Relaxed structures from a DFT study of an O vacancy holding one H in amorphous In-Ga-Zn oxide (In:Ga:Zn = 1:3:2)

They can include metastable forms and reference structures, such as a clean host or a free molecule. Learned potentials proposed many of the starting structures, and made any amorphous part.

A periodic cell (Ga36HIn12O95Zn24, charge +1), relaxed in r2SCAN:
168
Lattice="12.777 0 0 0 12.777 0 0 0 12.777" pbc="T T T"
O 7.519 0.788 0.011
O 10.405 1.164 0.306
Ga 6.867 2.541 0.34
O 2.791 7.211 0.291
O 0.478 9.454 0.345
O 8.779 11.204 0.383
O 0.635 12.648 0.364
O 5.183 8.4 0.74
Ga 2.397 5.152 0.778
O 3.624 0.92 1
O 1.464 3.172 1.082
O 3.14 10.143 1.075
Zn 1.317 10.996 1.149
Zn 8.284 5.134 1.344
O 9.811 6.379 1.277
O 5.787 11.399 1.281
Ga 7.396 12.215 1.251
In 11.765 5.739 1.422
Zn 1.695 1.078 1.475
O 6.63 6.032 1.634
Ga 6.8 7.87 1.598
Ga 3.508 8.434 1.609
Zn 4.247 2.723 1.825
O 3.816 4.662 1.808
Zn 11.398 0.577 1.919
O 1.028 5.828 1.881
O 6.221 2.49 2.066
O 11.287 11.438 2.226
In 9.561 10.181 2.257
In 4.027 11.916 2.304
Ga 0.457 3.338 2.641
O 11.504 3.982 2.622
O 7.976 8.936 2.62
O 8.601 3.857 2.747
O 0.249 1.488 2.803
O 1.937 12.066 2.826
O 8.097 11.857 2.934
In 5.003 5.865 3.082
O 3.295 7.456 3.117
O 11.148 9.024 3.224
O 10.158 1.267 3.274
Ga 10.098 3.046 3.388
Ga 7.057 3.206 3.533
O 3.401 2.338 3.636
O 5.986 7.758 3.565
O 3.826 10.306 3.719
Ga 11.856 10.667 3.805
O 5.289 12.765 3.771
In 1.522 6.37 3.935
O 1.127 4.13 4.147
O 12.124 6.455 4.055
Ga 6.686 11.71 4.161
O 5.99 4.482 4.298
Zn 9.303 0.086 4.434
Zn 1.038 0.744 4.367
Zn 4.477 8.686 4.386
Ga 7.482 8.583 4.473
Ga 2.361 11.037 4.509
O 0.643 10.348 4.645
Ga 2.877 3.724 4.68
Ga 10.826 7.888 4.675
Zn 4.224 1.123 4.923
O 7.776 2.267 4.937
O 3.471 5.453 4.889
O 9.213 8.974 5.032
O 10.636 11.49 5.013
O 6.548 10.14 5.139
O 10.357 3.563 5.179
Ga 11.477 5.098 5.2
O 2.541 0.013 5.393
O 10.076 6.326 5.408
O 7.688 12.46 5.574
O 1.558 7.312 5.804
O 12.632 1.303 5.858
O 7.283 7.36 6.023
Zn 6.201 4.93 6.101
Ga 8.821 3.215 6.175
O 4.48 8.138 6.22
Zn 0.768 9.037 6.161
Ga 10.08 10.203 6.239
O 5.291 2.016 6.284
O 11.449 8.826 6.287
O 2.664 10.413 6.324
O 2.468 3.13 6.392
Ga 6.906 1.148 6.531
Ga 0.645 2.829 6.606
O 12.503 4.457 6.615
O 8.034 4.765 6.739
Ga 8.789 6.457 6.682
In 3.2 6.473 6.845
Ga 6.966 10.949 6.881
Ga 2.419 12.114 7.218
Ga 11.938 0.299 7.287
Ga 6.016 7.815 7.267
O 8.299 1.972 7.438
O 8.649 10.439 7.418
O 5.243 5.827 7.524
Ga 3.821 9.533 7.48
Zn 3.97 2.595 7.565
O 6.319 12.486 7.747
O 5.775 9.729 7.804
O 11.076 11.393 7.783
O 0.702 12.17 7.878
O 3.234 0.801 8.109
O 9.566 7.151 8.141
O 0.705 9.187 8.125
Zn 11.275 8.028 8.179
O 10.845 1.332 8.347
Zn 0.31 5.107 8.309
O 0.557 2.318 8.378
O 3.162 8.106 8.432
O 2.117 5.765 8.6
Ga 12.605 10.675 8.739
O 3.445 11.04 8.656
Zn 4.758 12.525 8.867
Ga 1.44 7.653 9.047
O 6.531 7.567 9.053
Zn 8.985 1.471 9.151
O 12.469 6.813 9.15
Zn 1.973 1.546 9.346
O 4.288 3.494 9.271
In 9.511 10.833 9.3
Ga 5.856 5.827 9.356
Ga 11.698 2.505 9.468
O 11.218 9.533 9.642
Zn 8.473 7.308 9.714
O 7.518 5.247 9.844
Zn 6.2 9.463 9.785
O 12.454 4.155 9.924
Zn 3.089 4.915 10.135
O 8.318 9.337 10.134
O 7.168 2.296 10.201
O 9.871 2.99 10.322
In 2.593 10.235 10.398
O 0.605 11.179 10.443
O 8.825 12.619 10.356
Ga 5.346 2.623 10.472
O 4.989 0.748 10.56
Ga 8.198 3.799 10.636
O 4.653 5.905 10.701
O 1.486 8.45 10.748
Zn 6.882 0.143 10.933
In 11.592 5.777 10.88
O 4.432 9.136 10.853
O 12.39 1.58 10.955
O 9.73 6.628 11.079
O 2.332 1.825 11.168
O 6.439 11.004 11.165
O 11.075 11.637 11.536
Ga 12.677 12.626 11.494
In 11.86 9.67 11.623
O 3.32 11.691 11.705
In 0.728 3.202 11.844
O 1.982 4.888 11.755
Zn 4.426 7.416 11.774
Ga 3.6 0.715 11.905
Zn 7.903 9.905 11.923
Ga 9.609 12.622 12.125
O 5.263 2.859 12.282
Zn 10.265 2.926 12.38
O 12.316 7.001 12.427
O 11.659 4.267 12.534
Ga 1.164 7.837 12.48
In 4.869 10.415 12.466
O 8.272 3.698 12.566
Ga 9.5 7.506 12.653
H 10.374 8.953 12.72
O 7.803 8.18 12.77

A periodic cell (Ga36HIn12O95Zn24, charge +1), relaxed in HSE06:
168
Lattice="12.777 0 0 0 12.777 0 0 0 12.777" pbc="T T T"
O 7.492 0.788 0.024
O 7.843 8.191 0.007
O 10.382 1.161 0.319
Ga 6.856 2.542 0.345
O 2.781 7.203 0.272
O 0.472 9.448 0.318
O 8.783 11.211 0.382
O 0.662 12.634 0.356
O 5.193 8.384 0.724
Ga 2.389 5.144 0.78
O 3.632 0.904 1.001
O 1.453 3.157 1.093
O 3.155 10.113 1.073
Zn 1.344 10.98 1.124
Ga 7.387 12.204 1.244
Zn 8.296 5.136 1.349
O 9.842 6.361 1.258
O 5.784 11.381 1.268
In 11.783 5.697 1.387
Zn 1.701 1.048 1.505
O 6.646 6.046 1.633
Ga 6.811 7.878 1.592
Ga 3.518 8.403 1.585
Zn 4.246 2.72 1.83
O 3.822 4.67 1.792
Zn 11.367 0.579 1.94
O 1.027 5.821 1.886
O 6.223 2.526 2.072
O 11.256 11.436 2.244
In 9.547 10.186 2.255
In 4.034 11.885 2.296
O 11.507 3.969 2.612
O 7.973 8.946 2.624
Ga 0.453 3.318 2.651
O 0.245 1.472 2.823
O 8.604 3.873 2.763
O 1.96 12.051 2.803
O 8.085 11.854 2.925
In 5.01 5.867 3.05
O 3.306 7.431 3.093
O 11.116 9.022 3.229
O 10.149 1.286 3.298
Ga 10.096 3.062 3.404
Ga 7.054 3.239 3.541
O 3.408 2.359 3.641
O 5.984 7.761 3.558
O 3.815 10.298 3.727
Ga 11.835 10.652 3.809
O 5.279 12.741 3.755
In 1.524 6.356 3.936
O 1.123 4.127 4.142
O 12.141 6.451 4.093
Ga 6.686 11.714 4.159
O 6 4.533 4.292
Zn 9.303 0.076 4.433
Zn 0.998 0.748 4.408
Zn 4.454 8.664 4.372
Ga 7.468 8.579 4.469
Ga 2.352 11.043 4.496
O 0.631 10.367 4.632
Ga 2.863 3.726 4.693
Ga 10.831 7.873 4.673
Zn 4.215 1.11 4.897
O 7.758 2.308 4.949
O 3.45 5.45 4.906
O 10.604 11.458 5.006
O 9.194 8.918 5.057
O 6.569 10.15 5.141
O 10.354 3.574 5.191
Ga 11.484 5.098 5.223
O 2.517 0.008 5.383
O 10.084 6.321 5.414
O 7.677 12.479 5.562
O 1.584 7.336 5.775
O 12.608 1.307 5.895
O 7.258 7.332 6.022
Zn 6.254 5.057 6.072
Zn 0.765 9.044 6.147
Ga 8.81 3.236 6.182
O 4.482 8.151 6.218
Ga 10.056 10.172 6.222
O 5.276 1.967 6.278
O 11.444 8.833 6.269
O 2.655 10.424 6.32
O 2.45 3.105 6.39
Ga 6.908 1.156 6.531
Ga 0.636 2.823 6.635
O 12.51 4.454 6.629
Ga 8.803 6.488 6.681
O 8.057 4.793 6.755
In 3.198 6.494 6.838
Ga 6.968 10.958 6.878
Ga 2.408 12.112 7.209
Ga 11.935 0.308 7.33
Ga 6.009 7.831 7.272
O 8.3 1.979 7.432
O 8.653 10.459 7.411
Zn 3.969 2.578 7.548
O 5.244 5.859 7.531
Ga 3.815 9.543 7.467
O 5.772 9.737 7.796
O 11.078 11.407 7.806
O 6.332 12.485 7.751
O 0.7 12.167 7.879
O 3.23 0.785 8.1
O 9.572 7.206 8.124
O 0.664 9.175 8.117
Zn 11.301 8.049 8.188
Zn 0.316 5.114 8.32
O 10.843 1.343 8.377
O 0.554 2.309 8.402
O 3.145 8.122 8.408
O 2.122 5.781 8.589
Ga 12.606 10.681 8.746
O 3.44 11.034 8.652
Zn 4.757 12.525 8.855
O 6.55 7.586 9.049
Ga 1.439 7.66 9.04
Zn 8.976 1.487 9.158
O 12.475 6.815 9.161
Zn 1.99 1.54 9.347
O 4.251 3.443 9.279
In 9.515 10.844 9.285
Ga 5.878 5.855 9.35
Ga 11.697 2.509 9.492
Zn 8.498 7.334 9.708
O 11.219 9.558 9.662
Zn 6.204 9.473 9.78
O 12.443 4.16 9.921
O 7.52 5.255 9.855
Zn 3.098 4.907 10.122
O 8.333 9.361 10.127
O 7.158 2.305 10.197
O 9.856 3 10.33
In 2.602 10.24 10.393
O 0.618 11.191 10.438
O 8.832 12.611 10.365
Ga 5.336 2.604 10.474
O 4.986 0.732 10.567
Ga 8.182 3.802 10.645
O 4.659 5.906 10.674
O 1.514 8.455 10.734
O 4.432 9.137 10.847
In 11.599 5.772 10.878
Zn 6.882 0.132 10.953
O 12.38 1.591 10.983
O 9.755 6.639 11.07
O 2.312 1.78 11.179
O 6.439 10.989 11.176
Ga 12.702 12.636 11.496
In 11.848 9.703 11.63
O 11.098 11.657 11.552
O 3.327 11.669 11.712
O 1.999 4.848 11.76
Zn 4.414 7.411 11.752
Ga 3.595 0.694 11.914
In 0.739 3.185 11.861
Zn 7.921 9.908 11.917
Ga 9.621 12.616 12.125
O 5.266 2.857 12.275
Zn 10.258 2.916 12.37
O 12.343 6.963 12.421
O 11.668 4.248 12.52
Ga 1.162 7.841 12.454
In 4.87 10.397 12.462
O 8.26 3.695 12.569
Ga 9.523 7.494 12.65
H 10.403 8.951 12.723

A periodic cell (Ga36HIn12O95Zn24, charge -1), relaxed in r2SCAN:
168
Lattice="12.777 0 0 0 12.777 0 0 0 12.777" pbc="T T T"
O 7.78 8.186 0.015
H 10.324 8.927 0.043
O 2.872 7.195 0.241
O 10.448 1.13 0.309
Ga 6.86 2.538 0.328
O 0.8 12.48 0.26
O 8.798 11.237 0.397
Ga 2.379 5.121 0.788
O 5.257 8.585 0.891
O 3.583 0.901 1.023
Zn 1.259 10.704 1.038
O 1.441 3.285 1.069
O 3.163 10.176 1.107
O 9.817 6.332 1.243
Zn 8.247 5.122 1.281
O 5.803 11.501 1.264
Ga 7.45 12.247 1.269
In 11.79 5.764 1.352
Zn 1.65 0.898 1.518
Ga 3.542 8.43 1.548
O 6.635 6.06 1.636
Ga 6.8 7.907 1.652
Zn 4.268 2.714 1.773
O 3.803 4.663 1.835
O 1.026 5.992 1.808
Zn 11.314 0.522 2.022
O 6.255 2.436 2.062
In 4.044 11.923 2.329
O 11.254 11.444 2.505
Ga 0.452 3.316 2.633
O 11.542 4.081 2.646
O 8.014 8.97 2.632
O 0.21 1.49 2.726
O 8.599 3.919 2.73
Ga 12.628 10.107 2.834
In 9.607 10.27 2.752
O 8.082 11.975 3.017
O 2.033 12.241 2.995
In 5.051 5.858 3.097
O 3.347 7.479 3.087
O 11.246 8.816 3.057
O 10.084 1.379 3.239
Ga 10.117 3.151 3.358
Ga 7.105 3.16 3.505
O 3.462 2.343 3.611
O 6.061 7.743 3.624
O 5.285 0.071 3.796
O 3.89 10.357 3.775
In 1.586 6.435 3.908
O 1.185 4.19 4.058
O 12.245 6.522 4.188
Ga 6.654 11.787 4.204
Zn 1.069 0.675 4.328
O 5.999 4.39 4.262
Zn 4.521 8.698 4.342
Ga 7.549 8.719 4.452
O 0.687 10.226 4.542
Ga 2.375 11.028 4.539
Zn 9.206 0.401 4.59
Ga 2.913 3.752 4.582
Ga 10.989 8.005 4.699
O 3.533 5.465 4.812
O 9.339 9.49 4.812
O 7.885 2.235 4.916
Zn 4.199 1.149 4.958
O 10.349 3.664 5.163
Ga 11.507 5.167 5.216
O 6.555 10.202 5.164
O 10.1 6.462 5.358
O 2.629 0.004 5.483
O 10.533 12.164 5.623
O 12.701 1.381 5.73
O 7.539 12.534 5.697
O 1.669 7.33 5.816
O 7.542 7.641 6.029
Zn 6.057 4.418 6.148
Zn 0.844 9.077 6.15
Ga 8.851 3.233 6.175
O 4.626 8.115 6.188
O 5.388 2.225 6.322
O 2.525 3.15 6.301
O 11.405 8.935 6.333
O 2.661 10.355 6.336
Ga 10.128 10.451 6.296
Ga 0.717 2.804 6.561
O 12.522 4.416 6.581
O 7.979 4.776 6.632
Ga 8.807 6.423 6.644
Ga 6.866 1.183 6.744
In 3.332 6.413 6.779
Ga 11.73 0.162 6.881
Ga 6.967 11.07 6.929
Ga 6.192 8.082 7.152
Ga 2.355 12.087 7.247
O 8.596 10.408 7.443
O 0.531 12 7.449
O 8.324 2.035 7.5
Zn 3.921 2.582 7.534
O 5.115 5.367 7.507
Ga 3.816 9.511 7.495
O 5.772 9.835 7.827
O 6.283 12.554 7.924
O 10.977 11.318 7.982
O 3.251 0.741 8.114
O 10.963 1.356 8.156
O 9.602 7.005 8.153
Zn 11.256 8.023 8.185
O 0.731 9.145 8.166
Zn 0.29 5.036 8.285
O 3.244 7.987 8.305
O 0.782 2.378 8.364
O 2.103 5.681 8.474
Ga 12.594 10.686 8.679
O 3.355 10.962 8.702
Ga 1.488 7.531 8.873
O 6.503 7.505 8.866
Zn 4.661 12.429 9.02
Zn 9.201 1.402 9.114
O 12.47 6.761 9.109
Ga 5.847 5.773 9.182
Ga 11.928 2.359 9.327
Zn 2.244 1.746 9.414
O 3.916 3.204 9.397
In 9.473 10.719 9.354
Zn 8.44 7.208 9.681
O 11.213 9.418 9.69
O 7.497 5.243 9.805
Zn 6.213 9.453 9.809
O 12.399 4.085 9.886
Zn 2.98 4.868 10.061
O 6.976 2.314 10.2
O 8.253 9.233 10.176
O 0.717 11.409 10.152
O 9.77 2.933 10.302
O 8.89 12.604 10.351
O 4.621 5.782 10.517
In 2.441 10.144 10.484
Ga 5.179 2.586 10.592
Ga 8.11 3.738 10.582
O 2.029 7.933 10.593
O 4.91 0.711 10.685
In 11.551 5.741 10.815
O 4.489 9.162 10.807
Zn 6.905 0.189 10.927
O 12.331 1.531 10.948
O 9.724 6.642 11.073
Zn 3.996 7.386 11.239
O 6.477 11.033 11.158
O 2.241 1.76 11.29
Ga 12.753 12.558 11.435
O 11.156 11.542 11.568
O 1.915 4.916 11.733
In 11.667 9.482 11.7
O 3.343 11.584 11.67
In 0.678 3.178 11.861
Ga 3.478 0.586 11.97
Zn 7.902 9.931 11.989
Ga 9.69 12.558 12.132
O 0.884 9.525 12.216
Zn 10.25 2.855 12.275
O 12.304 7.09 12.317
Ga 1.257 7.675 12.257
O 5.216 2.939 12.378
O 8.239 3.706 12.528
O 11.62 4.277 12.492
In 4.916 10.39 12.483
Ga 9.425 7.463 12.663
O 7.527 0.817 12.775

A periodic cell (Ga36HIn12O95Zn24, charge -1), relaxed in HSE06:
168
Lattice="12.777 0 0 0 12.777 0 0 0 12.777" pbc="T T T"
O 7.495 0.817 0.012
O 7.816 8.185 0.028
H 10.358 8.921 0.038
O 2.85 7.195 0.233
O 0.825 12.47 0.248
O 10.431 1.125 0.304
Ga 6.843 2.537 0.334
O 8.793 11.245 0.366
Ga 2.369 5.114 0.792
O 5.261 8.566 0.873
O 3.588 0.883 1.026
Zn 1.259 10.683 1.043
O 1.43 3.288 1.071
O 3.172 10.158 1.101
O 9.846 6.312 1.219
Zn 8.251 5.127 1.289
In 11.804 5.716 1.305
O 5.799 11.483 1.258
Ga 7.447 12.226 1.255
Zn 1.652 0.868 1.533
Ga 3.547 8.414 1.535
O 6.64 6.071 1.645
Ga 6.807 7.912 1.65
Zn 4.265 2.716 1.779
O 3.804 4.674 1.824
O 1.018 5.976 1.818
Zn 11.286 0.523 2.032
O 6.253 2.47 2.069
In 4.046 11.897 2.326
O 11.223 11.443 2.524
Ga 0.453 3.307 2.637
O 11.546 4.072 2.635
O 8.015 8.97 2.64
O 0.209 1.484 2.729
O 8.602 3.933 2.744
In 9.607 10.256 2.794
Ga 12.62 10.121 2.852
O 8.076 11.965 2.999
O 2.055 12.248 3.003
In 5.049 5.863 3.083
O 3.35 7.461 3.068
O 11.245 8.823 3.097
O 10.078 1.399 3.253
Ga 10.116 3.169 3.368
Ga 7.101 3.19 3.509
O 3.467 2.361 3.616
O 6.053 7.754 3.618
O 5.273 0.047 3.788
O 3.87 10.343 3.77
In 1.591 6.422 3.906
O 1.186 4.185 4.054
O 12.269 6.52 4.244
Ga 6.663 11.797 4.194
Zn 1.056 0.669 4.334
O 6.002 4.426 4.259
Zn 4.5 8.682 4.34
Ga 7.532 8.732 4.453
Ga 2.375 11.035 4.541
Zn 9.222 0.396 4.595
Ga 2.907 3.756 4.59
O 0.68 10.26 4.564
Ga 11.015 7.987 4.715
O 3.523 5.465 4.819
O 9.31 9.518 4.823
Zn 4.194 1.143 4.937
O 7.87 2.267 4.921
O 10.346 3.676 5.17
Ga 11.509 5.166 5.241
O 6.551 10.221 5.164
O 10.102 6.462 5.359
O 2.621 0.003 5.485
O 10.539 12.165 5.64
O 7.548 12.551 5.676
O 12.703 1.375 5.75
O 1.7 7.351 5.787
O 7.536 7.651 6.024
Zn 6.059 4.444 6.145
Zn 0.858 9.083 6.144
Ga 8.842 3.251 6.175
O 4.629 8.124 6.196
O 5.387 2.224 6.313
O 2.519 3.138 6.298
O 11.386 8.937 6.331
O 2.671 10.369 6.342
Ga 10.124 10.453 6.294
Ga 0.719 2.796 6.57
O 12.524 4.404 6.59
O 7.982 4.793 6.635
Ga 8.805 6.44 6.635
Ga 6.873 1.196 6.721
In 3.332 6.432 6.775
Ga 11.732 0.156 6.897
Ga 6.967 11.08 6.914
Ga 6.194 8.095 7.15
Ga 2.351 12.088 7.244
O 8.595 10.438 7.442
O 8.33 2.038 7.486
Zn 3.922 2.571 7.525
O 5.108 5.387 7.506
Ga 3.82 9.519 7.496
O 0.534 12.007 7.475
O 5.774 9.842 7.823
O 6.276 12.561 7.886
O 10.981 11.31 7.987
O 3.252 0.733 8.109
O 9.599 7.019 8.139
O 10.976 1.348 8.177
Zn 11.261 8.029 8.194
O 0.701 9.132 8.153
Zn 0.297 5.038 8.289
O 3.228 8 8.291
O 0.8 2.383 8.373
O 2.105 5.698 8.469
Ga 12.595 10.681 8.683
O 3.357 10.959 8.706
Ga 1.485 7.539 8.874
O 6.506 7.512 8.857
Zn 4.668 12.432 9.002
Zn 9.202 1.422 9.114
O 12.473 6.759 9.116
Ga 5.844 5.788 9.178
Ga 11.956 2.348 9.328
In 9.469 10.724 9.342
Zn 2.263 1.742 9.417
O 3.917 3.192 9.396
Zn 8.448 7.204 9.674
O 11.205 9.431 9.699
O 7.482 5.247 9.813
Zn 6.214 9.452 9.806
O 12.38 4.081 9.872
Zn 2.988 4.868 10.053
O 6.961 2.321 10.201
O 8.261 9.241 10.166
O 0.722 11.381 10.162
O 9.738 2.942 10.31
O 8.893 12.597 10.347
O 4.616 5.799 10.504
In 2.459 10.148 10.482
Ga 5.17 2.569 10.595
Ga 8.085 3.743 10.595
O 2.021 7.967 10.588
O 4.905 0.699 10.684
In 11.555 5.728 10.805
O 4.49 9.16 10.812
Zn 6.902 0.179 10.951
O 12.352 1.53 10.95
O 9.74 6.633 11.064
O 6.473 11.018 11.165
O 2.244 1.742 11.294
Zn 3.992 7.388 11.259
Ga 12.775 12.557 11.434
O 11.173 11.561 11.568
O 1.926 4.887 11.733
In 11.658 9.518 11.694
O 3.352 11.571 11.673
In 0.692 3.165 11.867
Ga 3.478 0.571 11.98
Zn 7.912 9.92 11.98
Ga 9.697 12.553 12.119
Ga 1.243 7.68 12.244
O 0.849 9.509 12.227
Zn 10.237 2.847 12.262
O 12.322 7.032 12.311
O 5.207 2.929 12.374
O 8.215 3.706 12.535
O 11.631 4.247 12.471
In 4.917 10.379 12.482
Ga 9.447 7.447 12.652

A periodic cell (Ga36HIn12O95Zn24, charge +1), relaxed in r2SCAN:
168
Lattice="12.777 0 0 0 12.777 0 0 0 12.777" pbc="T T T"
O 7.487 0.779 0.043
O 0.358 9.567 0.176
O 2.7 7.251 0.314
O 10.392 1.171 0.358
Ga 6.841 2.526 0.391
O 8.803 11.206 0.358
O 0.615 12.669 0.379
O 5.165 8.396 0.736
Ga 2.408 5.249 0.752
O 3.648 0.927 1
O 3.093 10.13 1.013
O 1.513 3.09 1.104
Zn 1.266 10.986 1.11
O 9.838 6.421 1.238
Zn 8.33 5.172 1.339
O 5.803 11.354 1.283
Ga 7.408 12.182 1.251
Zn 1.702 1.054 1.504
In 11.773 5.739 1.457
Ga 6.821 7.873 1.54
O 6.655 6.042 1.61
Ga 3.489 8.457 1.621
Zn 4.196 2.755 1.823
O 3.831 4.702 1.755
Zn 11.433 0.572 1.94
O 1.035 5.672 1.955
O 6.183 2.54 2.102
In 9.59 10.161 2.244
O 11.322 11.412 2.195
In 4.027 11.904 2.262
Ga 0.491 3.354 2.642
O 11.515 3.956 2.611
O 7.999 8.919 2.593
O 0.251 1.489 2.832
O 8.617 3.884 2.752
O 1.943 12.047 2.792
O 8.115 11.824 2.925
In 5.011 5.884 3.04
O 3.3 7.444 3.11
O 11.162 9.001 3.244
O 10.156 1.261 3.276
Ga 10.105 3.04 3.387
Ga 7.06 3.265 3.539
O 6.003 7.765 3.549
O 3.815 10.261 3.643
O 3.413 2.368 3.655
O 5.291 12.73 3.746
Ga 11.886 10.65 3.783
In 1.537 6.347 3.95
O 12.123 6.425 4.031
O 1.09 4.07 4.231
Ga 6.704 11.705 4.155
O 6.021 4.567 4.302
Zn 9.324 0.068 4.428
Zn 1.04 0.764 4.392
Zn 4.495 8.683 4.377
Ga 7.492 8.567 4.451
Ga 2.377 11.029 4.466
O 0.664 10.336 4.638
Ga 2.868 3.717 4.731
Ga 10.878 7.873 4.708
Zn 4.255 1.117 4.89
O 3.445 5.455 4.88
O 10.604 11.424 4.938
O 7.759 2.344 4.96
O 9.214 8.872 5.093
O 6.601 10.14 5.148
O 10.359 3.58 5.174
Ga 11.526 5.067 5.21
O 2.571 0.01 5.348
O 7.704 12.491 5.547
O 10.206 6.342 5.563
O 12.629 1.351 5.845
O 1.543 7.317 5.803
O 7.266 7.305 6.021
Zn 6.33 5.112 6.059
Ga 8.825 3.276 6.188
O 4.528 8.134 6.201
Zn 0.784 9.06 6.181
Ga 10.112 10.19 6.223
O 5.28 1.962 6.295
O 11.471 8.834 6.324
O 2.735 10.408 6.275
Ga 6.928 1.168 6.512
O 2.488 3.166 6.466
Ga 0.667 2.845 6.621
O 12.502 4.447 6.663
Ga 8.843 6.566 6.715
O 8.116 4.845 6.817
In 3.203 6.483 6.822
Ga 7.026 10.945 6.89
Ga 2.499 12.106 7.169
Ga 6.034 7.782 7.313
Ga 12.061 0.403 7.364
O 8.299 2.017 7.433
Ga 3.863 9.52 7.449
O 8.736 10.527 7.421
O 5.243 5.856 7.506
Zn 4.006 2.597 7.6
O 11.185 11.455 7.738
O 6.377 12.477 7.746
O 5.845 9.685 7.809
O 0.784 12.135 7.772
O 3.26 0.803 8.112
O 0.748 9.197 8.146
O 9.465 7.35 8.234
O 0.479 2.133 8.342
Zn 0.289 5.165 8.317
Zn 11.281 8.118 8.29
O 10.814 1.272 8.441
O 3.209 8.082 8.383
O 2.115 5.772 8.596
O 3.518 11.027 8.617
Ga 12.674 10.704 8.772
Zn 4.802 12.534 8.838
Ga 1.486 7.664 9.047
O 6.583 7.48 9.116
Zn 8.946 1.531 9.155
O 4.439 3.607 9.248
O 12.471 6.844 9.204
In 9.702 11.129 9.237
Zn 1.89 1.356 9.349
Ga 5.722 5.739 9.347
Ga 11.685 2.48 9.522
H 8.759 8.858 9.474
Zn 8.424 6.671 9.7
O 11.242 9.642 9.67
Zn 6.15 9.422 9.778
O 12.494 4.121 9.893
O 7.367 5.046 9.86
O 8.359 9.591 9.975
Zn 3.043 4.901 10.145
O 7.201 2.224 10.229
O 0.769 11.412 10.309
O 9.889 3.015 10.37
In 2.609 10.307 10.386
O 8.827 12.684 10.388
O 5.009 0.752 10.533
Ga 5.383 2.617 10.46
Ga 8.198 3.714 10.736
O 4.575 5.932 10.719
O 1.68 8.436 10.721
O 4.447 9.156 10.826
In 11.659 5.726 10.929
Zn 6.881 0.123 10.954
O 12.4 1.563 10.997
O 2.377 1.833 11.112
O 9.713 6.441 11.111
O 6.489 10.957 11.164
O 11.067 11.653 11.488
Ga 12.701 12.576 11.497
O 3.389 11.717 11.708
O 1.968 4.862 11.765
Zn 4.31 7.455 11.752
Ga 3.635 0.747 11.903
In 0.774 3.14 11.888
In 11.286 9.547 11.905
Zn 7.938 9.883 11.908
Ga 9.63 12.654 12.138
O 5.269 2.839 12.269
Zn 10.308 2.928 12.435
Ga 1.109 7.978 12.403
O 12.389 6.934 12.474
In 4.888 10.398 12.459
O 8.267 3.667 12.626
O 11.711 4.237 12.557
Ga 9.6 7.581 12.594
O 7.825 8.154 12.69
